Relaxed structures: amorphous As37In15Se48

A learned potential made each cell by melting and quenching, and DFT then relaxed it at 0 K.

A cell of the glass, with its volume free (As37In15Se48), relaxed in r2SCAN+rVV10:
100
Lattice="14.1328 0 0 0 14.1328 0 0 0 14.1328" pbc="T T T"
In 11.874 9.507 0.015
Se 9.324 9.141 0.454
Se 3.34 6.903 0.655
Se 12.64 6.841 0.821
As 4.923 0.332 0.904
Se 10.308 1.36 0.907
As 12.595 2.202 0.948
Se 5.168 10.651 0.972
In 0.944 7.647 1.356
Se 13.466 0.049 1.513
Se 1.46 3.143 1.478
Se 5.477 3.927 1.548
In 10.975 12.836 1.974
Se 9.082 4.705 2.071
Se 6.893 7.532 2.108
As 6.297 1.801 2.367
In 1.753 0.745 2.508
In 3.138 4.957 2.506
Se 12.644 10.706 2.47
Se 8.401 12.439 2.46
As 5.041 12.48 2.535
Se 2.561 12.38 2.611
In 4.399 8.349 2.789
As 9.701 2.642 3.049
Se 1.783 9.189 3.406
In 6.836 5.277 3.602
Se 0.671 5.67 3.553
As 4.367 1.502 3.831
Se 11.802 3.539 3.773
Se 11.639 7.511 3.989
As 7.608 8.899 4.051
As 11.039 9.825 4.08
Se 4.32 6.087 4.537
Se 5.51 9.802 4.724
As 7.785 12.839 4.726
Se 11.372 13.501 4.781
As 1.656 7.293 4.924
Se 1.129 1.517 5.053
In 12.578 1.63 5.324
Se 7.042 3.35 5.467
As 9.353 0.458 5.618
Se 7.675 7.056 5.704
As 4.72 2.959 5.816
As 5.288 0.5 5.856
As 13.768 8.285 6.133
Se 8.715 11.056 6.06
As 3.586 12.837 6.088
As 1.195 13.492 6.124
In 10.235 7.092 6.18
As 12.336 10.346 6.183
Se 11.638 5.215 7.283
Se 1.285 9.297 7.638
Se 1.082 5.542 7.739
As 2.744 7.331 7.702
Se 10.901 9.178 7.681
Se 13.094 2.29 7.839
In 9.401 12.927 7.779
As 13.146 6.852 8.123
As 12.101 12.805 8.249
As 1.539 0.057 8.514
Se 2.824 2.07 8.546
Se 9.017 2.464 8.482
Se 6.267 10.002 8.497
As 3.517 12.642 8.593
As 4.779 0.642 9.027
Se 5.589 3.867 9.144
Se 8.752 7.066 9.258
As 5.816 7.784 9.329
As 12.131 0.85 9.441
Se 7.571 13.235 9.697
In 8.07 4.621 9.873
Se 3.394 7.735 9.973
Se 12.339 11.383 10.135
As 0.653 11.479 10.279
As 9.817 1.727 10.548
As 6.827 11.131 10.546
As 0.128 0.886 10.681
As 4.277 4.804 10.884
As 9.12 10.248 10.949
In 4.351 0.444 11.625
Se 9.92 3.855 11.649
As 8.731 7.872 11.56
As 1.318 9.458 11.594
Se 3.452 10.604 11.643
Se 12.333 8.436 11.694
As 6.22 8.023 11.788
Se 6.24 5.613 12.144
Se 0.937 5.97 12.098
As 0.101 13.021 12.12
Se 3.842 2.958 12.525
Se 13.104 2.38 12.629
As 12.708 6.242 12.572
In 1.311 3.556 12.984
Se 2.165 13.928 13.163
Se 6.356 13.976 13.206
As 8.859 11.102 13.328
Se 11.052 12.147 13.438
In 7.904 3.089 13.814
Se 0.651 10.029 13.938
In 2.911 11.491 14.048

A cell of the glass, with its volume free (As37In15Se48), relaxed in r2SCAN+rVV10:
100
Lattice="14.1362 0 0 0 14.1362 0 0 0 14.1362" pbc="T T T"
As 6.224 10.078 0.136
As 6.486 2.945 0.203
As 8.723 10.698 0.261
Se 6.165 7.818 0.708
Se 4.861 4.63 0.941
As 12.361 3.645 1.011
Se 13.621 10.992 1.019
As 10.202 2.412 1.186
As 0.369 0.713 1.253
As 2.695 3.409 1.382
Se 9.393 6.01 1.402
As 3.13 11.461 1.575
Se 1.432 5.361 1.839
As 10.742 13.224 1.833
Se 8.386 13.838 1.792
As 11.689 5.723 2.179
Se 2.795 9.138 2.197
Se 9.509 9.806 2.364
Se 4.823 0.092 2.49
As 8.765 3.968 2.51
As 5.399 11.899 2.519
As 13.932 12.766 2.607
As 13.296 2.216 2.838
As 11.035 1.169 3.156
As 2.048 12.313 3.617
As 9.951 11.807 3.716
Se 13.951 7.492 3.902
As 1.384 9.864 4.033
As 10.648 4.41 4.063
Se 6.39 9.199 4.466
As 13.784 5.16 4.624
As 4.526 7.661 4.624
Se 5.172 3.472 4.669
As 12.165 11.186 4.667
In 5.738 0.819 4.829
As 5.111 11.164 4.894
Se 9.692 6.451 5.008
As 2.041 4.824 5.135
Se 8.191 1.898 5.469
In 12.009 7.852 5.554
Se 6.915 12.543 5.721
As 12.646 13.369 5.826
As 2.898 9.022 5.884
As 6.896 3.935 6.161
Se 3.76 0.314 6.473
Se 11.141 10.01 6.528
Se 1.33 3.147 6.692
As 2.318 6.733 6.788
Se 12.92 5.731 6.921
Se 4.726 6.626 6.873
Se 0.54 12.718 6.871
In 10.253 5.565 7.484
Se 10.916 13.26 7.614
In 9.05 1.07 7.832
In 5.414 13.095 7.949
In 3.424 2.498 8.089
Se 7.863 6.734 8.097
Se 0.433 8.934 8.214
Se 6.097 3.085 8.33
Se 8.569 10.235 8.696
Se 4.213 10.89 8.741
Se 9.909 3.343 8.869
In 0.895 11.283 9.178
As 0.744 5.371 9.334
Se 11.127 7.552 9.347
Se 7.338 14.023 9.486
Se 0.247 1.352 9.828
Se 3.022 4.739 9.815
As 8.767 8.179 9.829
In 12.28 13.969 9.825
In 7.611 4.761 9.915
Se 3.837 0.733 10.087
As 0.443 7.724 10.276
As 1.771 13.762 10.317
As 2.82 8.014 10.766
Se 12.801 11.556 10.755
In 8.276 11.763 10.788
Se 13.449 4.362 11.126
As 4.325 11.502 11.057
Se 10.356 0.869 11.211
Se 5.971 6.367 11.274
In 11.524 6.139 11.573
Se 6.247 10.041 11.714
Se 2.337 10.222 11.673
Se 5.801 2.74 12.008
Se 9.259 4.857 12.082
In 3.984 4.894 12.371
As 9.914 12.997 12.518
Se 2.043 13.376 12.651
Se 9.549 9.064 12.879
Se 2.578 7.089 13.006
In 13.733 12.474 13.046
In 7.906 6.956 13.061
Se 1.989 3.172 13.232
Se 6.14 13.421 13.15
In 0.377 5.482 13.445
As 8.26 0.38 13.619
Se 12.822 0.693 13.693
As 4.821 1.216 13.66
Se 12.567 7.225 13.661

A cell of the glass, with its volume free (As37In15Se48), relaxed in r2SCAN+rVV10:
100
Lattice="13.9042 0 0 0 13.9042 0 0 0 13.9042" pbc="T T T"
As 10.753 0.922 0.543
Se 0.871 5.004 0.509
Se 6.237 6.47 0.472
Se 12.872 11.516 0.737
Se 2.694 11.447 0.825
As 11.788 3.16 0.888
As 4.096 5.396 0.873
Se 4.755 0.791 1.014
Se 12.057 7.663 1.216
As 3.112 7.655 1.334
As 7.059 10.277 1.285
In 2.355 0.007 1.911
As 12.543 13.614 1.885
As 0.006 8.982 2.213
Se 9.33 10.548 2.278
Se 9.198 5.917 2.454
Se 9.291 1.226 2.552
Se 5.695 11.749 2.637
Se 1.432 7.111 3.08
As 10.819 3.239 3.21
As 2.785 2.762 3.271
Se 6.336 3.83 3.264
As 4.198 4.896 3.336
As 10.764 7.506 3.294
In 10.417 12.781 3.287
Se 6.183 7.881 3.556
As 2.034 10.884 3.929
Se 12.849 1.996 3.987
As 0.565 3.834 3.953
Se 12.826 9.603 4.228
Se 1.489 13.187 4.243
Se 12.196 5.865 4.468
As 4.445 10.905 4.6
In 7.681 5.956 4.691
As 4.256 8.388 4.831
Se 3.549 1.936 5.373
Se 7.875 0.951 5.642
In 0.154 7.58 5.634
In 6.006 2.797 5.721
Se 10.959 11.92 5.727
As 6.134 13.224 5.834
Se 9.177 8.05 5.867
Se 7.362 11.181 5.866
Se 9.319 4.052 6.067
As 1.538 10.046 6.245
As 1.132 3.561 6.371
Se 2.01 5.784 6.599
As 12.872 13.266 6.554
Se 6.146 5.295 6.942
In 10.866 6.181 6.917
As 5.086 8.802 7.19
Se 12.782 3.845 7.441
Se 3.531 10.585 7.556
As 13.71 11.183 7.675
In 9.084 11.922 7.653
Se 12.801 7.773 7.927
Se 1.582 0.604 8.022
As 8.051 4.338 8.127
As 8.258 8.126 8.128
Se 5.175 1.852 8.287
As 5.646 13.375 8.328
Se 11.612 0.05 8.468
As 4.192 7.074 8.845
In 0.29 5.732 8.977
Se 9.941 9.728 8.96
As 1.503 12.401 9.078
In 13.497 1.909 9.167
As 9.335 6.174 9.176
Se 7.84 13.45 9.335
Se 2.032 7.846 9.864
Se 6.233 10.34 9.863
Se 1.697 3.671 10.071
As 5.87 8.065 10.52
As 12.114 11.234 10.496
In 6.149 2.117 10.7
Se 0.035 12.894 11.031
As 10.764 4.014 11.149
Se 12.423 5.841 11.18
Se 5.276 4.489 11.279
In 8.44 10.446 11.252
Se 3.335 10.592 11.345
Se 4.007 0.505 11.41
Se 12.283 2.12 11.602
Se 13.036 9.372 11.809
Se 8.388 1.775 11.931
As 2.92 6.801 11.868
Se 10.413 12.169 11.939
In 0.218 3.987 12.174
As 7.179 5.37 12.402
As 4.41 8.714 12.455
In 1.016 11.026 12.744
Se 9.022 8.457 12.804
In 4.572 12.411 13.118
As 3.454 2.034 13.264
Se 7.161 11.989 13.449
As 10.206 4.62 13.539
As 1.23 7.265 13.612
As 8.034 3.391 13.691
Se 1.22 1.266 13.801
In 10.831 9.972 13.853

A cell of the glass, with its volume free (As37In15Se48), relaxed in r2SCAN+rVV10:
100
Lattice="14.0947 0 0 0 14.0947 0 0 0 14.0947" pbc="T T T"
In 5.218 1.325 0.218
Se 10.249 11.701 0.248
In 12.907 6.053 0.303
Se 6.827 4.516 0.46
Se 8.476 8.057 0.493
Se 10.858 1.239 0.594
Se 10.61 4.802 0.689
Se 3.612 13.353 0.729
As 2.215 7.984 0.778
Se 4.608 7.996 1.221
Se 1.74 10.259 1.24
Se 12.438 8.342 1.39
In 4.328 10.706 1.405
Se 0.221 4.43 1.819
In 13.328 1.645 2.016
As 8.161 3.379 2.02
Se 13.318 12.829 2.058
In 10.104 6.919 2.345
Se 7.81 13.201 2.426
Se 2.229 1.915 2.546
As 11.046 12.036 2.513
As 9.965 0.204 2.602
Se 5.897 2.38 2.652
Se 3.399 5.147 2.931
As 2.578 13.692 2.877
As 1.185 6.01 3.479
Se 8.3 5.142 3.725
Se 5.287 11.134 3.876
As 6.843 0.607 4.052
Se 9.523 8.888 4.079
Se 12.031 6.267 4.297
As 4.705 13.371 4.268
As 13.054 9.7 4.368
Se 12.536 2.358 4.468
As 5.02 5.329 4.71
As 1.764 11.076 4.977
In 2.433 2.841 5.099
As 1 8.734 5.326
As 11.132 0.622 5.426
In 10.26 4.658 5.451
As 0.706 4.768 5.614
As 11.331 8.322 5.553
As 13.573 11.776 5.614
As 3.761 7.198 5.802
Se 1.754 0.449 5.976
As 8.487 11.04 5.999
Se 4.797 3.371 6.107
Se 9.569 2.252 6.443
As 7.3 7.387 6.621
As 3.896 13.759 6.61
Se 7.979 13.232 6.736
As 3.187 11.397 7.036
Se 2.163 5.982 7.134
As 6.416 9.662 7.16
Se 10.284 10.549 7.442
Se 12.217 0.035 7.525
Se 10.465 5.903 7.767
As 5.146 7.537 7.823
As 0.96 9.023 7.842
As 13.768 11.108 8.009
In 11.192 2.207 8.645
In 9.819 12.926 8.646
As 0.793 2.888 8.708
As 8.543 6.941 8.706
Se 1.634 12.289 8.677
Se 13.34 7.599 8.754
Se 12.829 4.134 8.875
Se 6.528 1.127 9.004
As 7.563 4.711 9.095
As 7.016 9.642 9.62
As 4.319 1.636 9.746
As 12.063 9.323 9.928
Se 2.03 4.468 10.055
Se 4.822 10.413 10.142
As 5.421 5.417 10.214
Se 0.406 1.177 10.317
Se 10.187 0.705 10.528
Se 8.234 11.612 10.458
Se 9.121 4.262 10.932
In 7.806 1.893 11.188
Se 10.481 8.111 11.327
Se 12.951 12.273 11.343
Se 3.781 13.959 11.285
As 5.307 3.21 11.429
Se 1.636 9.973 11.478
In 5.972 12.574 11.613
Se 6.5 6.864 11.772
Se 13.356 6.103 11.895
As 13.451 2.609 11.964
As 13.386 9.998 11.98
As 1.016 4.477 12.203
As 2.366 7.863 12.321
In 4.823 8.838 12.516
Se 7.392 0.326 13.228
Se 3.796 3.225 13.236
In 8.672 5.791 13.192
Se 6.208 10.815 13.606
Se 0.374 1.2 13.695
In 10.728 9.168 13.699
In 12.448 13.364 13.651

A cell of the glass, with its volume free (As37In15Se48), relaxed in r2SCAN+rVV10:
100
Lattice="14.1793 0 0 0 14.1793 0 0 0 14.1793" pbc="T T T"
Se 7.658 3.756 0.158
In 0.693 11.535 0.295
In 9.448 0.469 0.433
As 4.477 2.218 0.408
As 10.978 6.772 0.425
Se 8.181 9.189 0.371
As 4.739 10.781 0.35
As 13.153 0.876 0.762
Se 2.293 1.212 0.78
As 5.3 6.907 0.845
Se 0.265 4.489 0.923
As 11.457 9.158 1.023
Se 13.951 9.065 1.087
Se 10.663 12.401 1.05
As 7.54 5.877 1.288
As 4.048 12.985 1.277
In 11.855 4.336 1.404
As 3.593 5.448 1.971
Se 1.973 12.517 2.394
Se 4.62 3.38 2.535
Se 8.801 1.444 2.719
As 3.379 9.323 2.734
Se 5.792 12.61 2.97
As 5.512 8.048 3.063
As 9.595 12.066 3.188
As 11.37 8.664 3.491
Se 9.032 8.304 3.706
Se 13.514 11.449 3.685
As 10.449 0.095 3.873
Se 10.999 4.093 3.86
Se 7.129 4.966 4.044
As 1.984 7.675 3.966
As 6.05 0.647 4.134
As 4.118 6.356 4.277
In 4.141 11.124 4.503
Se 0.322 1.405 4.637
As 11.362 10.9 4.554
As 12.758 5.416 4.826
As 3.742 0.873 5.12
In 0.304 13.117 5.439
In 8.941 6.289 5.471
As 7.063 3.239 5.658
As 7.256 13.472 5.839
Se 9.414 0.359 6.015
As 12.656 1.929 6.019
Se 1.5 8.752 6.139
Se 3.009 12.92 6.095
Se 11.561 7.096 6.233
Se 5.772 9.901 6.209
Se 1.494 4.327 6.288
Se 8.969 3.946 6.936
As 13.329 4.135 6.865
Se 5.092 3.838 6.973
As 4.376 1.599 7.415
Se 7.245 7.133 7.421
In 3.74 9.293 7.604
As 6.721 0.805 7.718
In 1.385 6.519 7.669
Se 13.29 12.88 7.742
Se 9.544 11.249 8.049
As 13.112 1.009 8.295
In 7.618 9.487 8.509
As 1.393 1.242 8.551
As 11.534 7.012 8.746
Se 3.673 7.005 8.972
Se 2.639 11.234 9.091
Se 6.346 13.012 9.09
In 8.01 5.447 9.317
Se 13.734 6.49 9.549
Se 10.135 1.23 9.631
Se 10.627 4.997 9.561
As 1.161 9.402 9.787
Se 1.586 3.303 9.855
As 10.826 10.269 9.921
In 8.786 13.248 9.964
Se 6.918 3.046 10.164
Se 5.894 9.988 10.465
Se 9.291 8.531 10.558
As 1.359 14.153 10.745
As 3.063 8.277 11.063
In 4.447 12.227 11.101
Se 3.618 0.5 11.295
As 0.148 2.082 11.313
As 8.99 2.437 11.327
Se 6.597 6.689 11.255
Se 13.97 10.332 11.492
Se 10.085 11.79 11.724
In 7.87 10.261 12.229
In 6.132 4.42 12.328
Se 1.963 6.638 12.349
Se 7.873 0.634 12.515
Se 11.95 6.567 12.455
In 14.021 8.032 12.8
Se 2.854 10.731 13.014
Se 3.712 3.963 13.177
Se 6.255 12.265 13.277
Se 13.419 13.364 13.252
As 8.671 7.045 13.606
Se 11.393 2.221 13.876
As 0.611 2.461 13.908

A cell of the glass, with its volume free (As37In15Se48), relaxed in r2SCAN+rVV10:
100
Lattice="14.0671 0 0 0 14.0671 0 0 0 14.0671" pbc="T T T"
In 2.214 6.644 0.063
Se 2.368 0.768 0.533
In 2.75 10.702 0.462
Se 7.916 7.4 1
In 0.06 13.601 0.999
As 13.511 9.632 1.088
Se 8.436 14.006 1.071
Se 0.671 4.345 1.274
In 5.412 8.039 1.453
In 10.584 12.505 1.558
As 3.173 13.057 1.926
Se 4.961 2.102 1.984
Se 3.827 6.041 1.974
In 7.442 2.899 2.073
Se 11.984 8.238 2.274
Se 1.474 9.303 2.31
Se 10.563 4.622 2.446
Se 9.313 10.071 2.414
In 12.974 5.839 2.5
As 7.207 11.348 2.647
Se 12.974 11.858 2.598
As 5.269 14.03 2.908
As 11.092 2.41 3.21
Se 0.512 1.035 3.417
Se 6.783 5.189 3.37
Se 5.49 9.828 3.431
As 1.936 13.312 4.091
Se 8.908 2.106 4.218
Se 10.174 12.931 4.337
As 10.689 10.515 4.395
Se 0.169 6.461 4.78
Se 9.934 7.336 4.826
As 3.886 0.579 4.908
As 7.812 12.39 4.88
As 12.529 3.189 5.047
In 8.942 4.84 5.025
As 5.594 3.931 5.125
As 1.569 4.458 5.119
As 3.75 5.595 5.751
As 7.926 8.204 5.831
In 13.243 0.803 5.911
Se 2.719 9.031 6.141
As 8.883 10.49 6.095
Se 4.595 12.754 6.27
Se 13.973 12.313 6.369
Se 11.126 4.182 6.724
In 12.204 6.694 6.763
Se 7.032 4.794 6.875
Se 1.486 1.451 7.233
As 12.21 11.056 7.479
As 1.229 3.924 7.568
As 0.81 9.251 7.65
As 10.422 12.774 7.565
Se 6.651 1.37 7.835
As 4.183 9.906 7.813
Se 3.528 4.513 7.923
As 8.611 7.476 8.124
Se 11.712 0.626 8.248
As 4.77 14.066 8.295
Se 0.285 7.061 8.429
Se 10.817 8.312 8.375
As 7.455 11.26 8.447
Se 5.308 7.908 8.506
In 0.179 13.578 8.84
As 2.388 9.869 9.544
Se 2.528 12.307 9.486
As 7.233 8.954 9.557
As 9.675 11.559 9.613
Se 13.038 11.25 9.785
Se 6.155 12.7 9.983
In 6.154 2.518 10.129
Se 6.126 5.086 10.425
Se 9.577 13.745 10.701
Se 3.585 1.98 10.793
As 9.878 4.73 10.758
Se 11.547 2.987 11.099
As 11.532 6.597 11.103
Se 0.072 0.774 11.178
As 5.209 10.894 11.55
In 12.115 13.087 11.716
Se 2.474 5.369 11.784
Se 9.992 8.28 11.884
In 2.319 13.541 11.968
Se 7.69 1.795 12.152
As 3.486 3.422 12.737
As 5.38 5.04 12.652
As 7.993 7.117 12.682
Se 7.274 10.47 12.663
In 8.579 12.702 12.919
Se 4.598 12.637 13.036
As 13.718 4.012 13.148
As 9.324 5.096 13.109
Se 0.078 7.837 13.054
Se 0.728 11.682 13.103
Se 4.05 8.775 13.331
Se 10.9 11.274 13.266
As 12.451 6.165 13.41
As 11.501 2.974 13.537
As 7.378 3.67 13.531
Se 11.939 0.607 14.026
